Relaxed surfaces of YCu2 (P6/mmm)

Miller indices refer to the conventional cell with roughly a = 4.3 Å, c = 3.4 Å. A slab's termination, or an adsorbate's site, needn't be the most stable one. Unless it was free, the lattice is the bulk crystal's, which may come from another functional.

A (10-11) slab (12 Cu and 6 Y atoms), relaxed in r2SCAN:
18
Lattice="4.1932 0 0 2.0966 5.1025 0 0 0 28.9056" pbc="T T F"
Cu 2.097 0.417 7.819
Y 4.193 2.46 8.185
Cu 2.097 4.61 8.448
Cu 2.097 2.893 10.136
Y 4.193 5.053 10.622
Cu 4.193 2.075 11.058
Cu 4.193 0.358 12.77
Y 2.097 2.468 13.171
Cu 4.193 4.586 13.609
Cu 4.193 2.836 15.297
Y 2.097 4.953 15.734
Cu 2.097 1.961 16.136
Cu 2.097 0.244 17.848
Y 4.193 2.369 18.283
Cu 2.097 4.528 18.769
Cu 2.097 2.812 20.457
Y 4.193 4.962 20.72
Cu 4.193 1.903 21.087

A (0001) slab (8 Cu and 4 Y atoms), relaxed in r2SCAN with the first 6 atoms held:
12
Lattice="4.1932 0 0 -2.0966 3.6314 0 0 0 27.8458" pbc="T T F"
Y 0 0 11.235
Cu 2.097 1.21 13.027
Cu 0 2.421 13.027
Y 0 0 14.819
Cu 2.097 1.21 16.611
Cu 0 2.421 16.611
Y 0 0 7.816
Cu 2.097 1.21 9.387
Cu 0 2.421 9.387
Y 0 0 18.431
Cu 2.097 1.21 20.097
Cu 0 2.421 20.097

A (11-22) slab (40 Cu and 20 Y atoms), relaxed in r2SCAN with the first 18 atoms held:
60
Lattice="5.5165 0 0 0 14.5255 0 0 0 28.9233" pbc="T T F"
Y 2.329 0 13.099
Cu 5.087 1.21 13.099
Cu 5.087 6.052 13.099
Y 2.329 7.263 13.099
Cu 5.087 8.473 13.099
Cu 5.087 13.315 13.099
Cu 3.494 2.421 14.462
Y 0.736 3.631 14.462
Cu 3.494 4.842 14.462
Cu 3.494 9.684 14.462
Y 0.736 10.894 14.462
Cu 3.494 12.105 14.462
Y 4.658 0 15.824
Cu 1.9 1.21 15.824
Cu 1.9 6.052 15.824
Y 4.658 7.263 15.824
Cu 1.9 8.473 15.824
Cu 1.9 13.315 15.824
Y 3.164 0 7.825
Cu 0.489 1.181 7.777
Cu 0.489 13.344 7.777
Cu 4.363 2.425 8.975
Cu 4.363 12.101 8.975
Y 1.574 3.566 9.111
Y 1.574 10.96 9.111
Cu 4.374 4.788 9.203
Cu 4.374 9.738 9.203
Cu 2.716 6.07 10.336
Cu 2.716 8.455 10.336
Y 0.073 0 10.358
Cu 2.789 1.222 10.367
Y 5.446 7.263 10.426
Cu 2.789 13.304 10.367
Y 3.927 3.646 11.745
Cu 1.129 4.854 11.671
Cu 1.129 9.672 11.671
Y 3.927 10.879 11.745
Cu 1.185 2.426 11.752
Cu 1.185 12.1 11.752
Cu 0.286 2.426 17.171
Y 3.061 3.646 17.178
Y 3.061 10.879 17.178
Cu 0.286 12.1 17.171
Cu 0.342 4.854 17.253
Cu 0.342 9.672 17.253
Y 1.542 7.263 18.498
Y 1.398 0 18.566
Cu 4.199 1.222 18.557
Cu 4.271 6.07 18.587
Cu 4.271 8.455 18.587
Cu 4.199 13.304 18.557
Cu 2.613 4.788 19.72
Cu 2.613 9.738 19.72
Y 5.414 3.566 19.812
Y 5.414 10.96 19.812
Cu 2.625 2.425 19.948
Cu 2.625 12.101 19.948
Y 3.823 0 21.098
Cu 0.982 1.181 21.146
Cu 0.982 13.344 21.146

A (10-12) slab (20 Cu and 10 Y atoms), relaxed in r2SCAN with the first 14 atoms held:
30
Lattice="4.1932 0 0 0 8.0992 0 0 0 30.836" pbc="T T F"
Y 0 3.173 11.936
Cu 0 6.137 12.472
Cu 2.097 5.052 13.007
Y 2.097 8.016 13.543
Cu 2.097 2.881 14.079
Cu 0 1.795 14.614
Y 0 4.759 15.15
Cu 0 7.723 15.686
Cu 2.097 6.638 16.222
Y 2.097 1.503 16.757
Cu 2.097 4.467 17.293
Cu 0 3.382 17.829
Y 0 6.346 18.364
Cu 0 1.211 18.9
Cu 2.097 7.786 7.865
Cu 0 6.696 8.26
Y 0 1.464 8.85
Cu 0 4.514 9.297
Cu 2.097 3.436 9.775
Y 2.097 6.401 10.311
Cu 2.097 1.268 10.843
Cu 0 0.2 11.429
Cu 2.097 0.135 19.455
Y 2.097 3.094 19.956
Cu 2.097 6.091 20.562
Cu 0 5.017 21.138
Y 0 7.971 21.512
Cu 0 2.807 22.152
Cu 2.097 1.739 22.508
Y 2.097 4.657 22.988
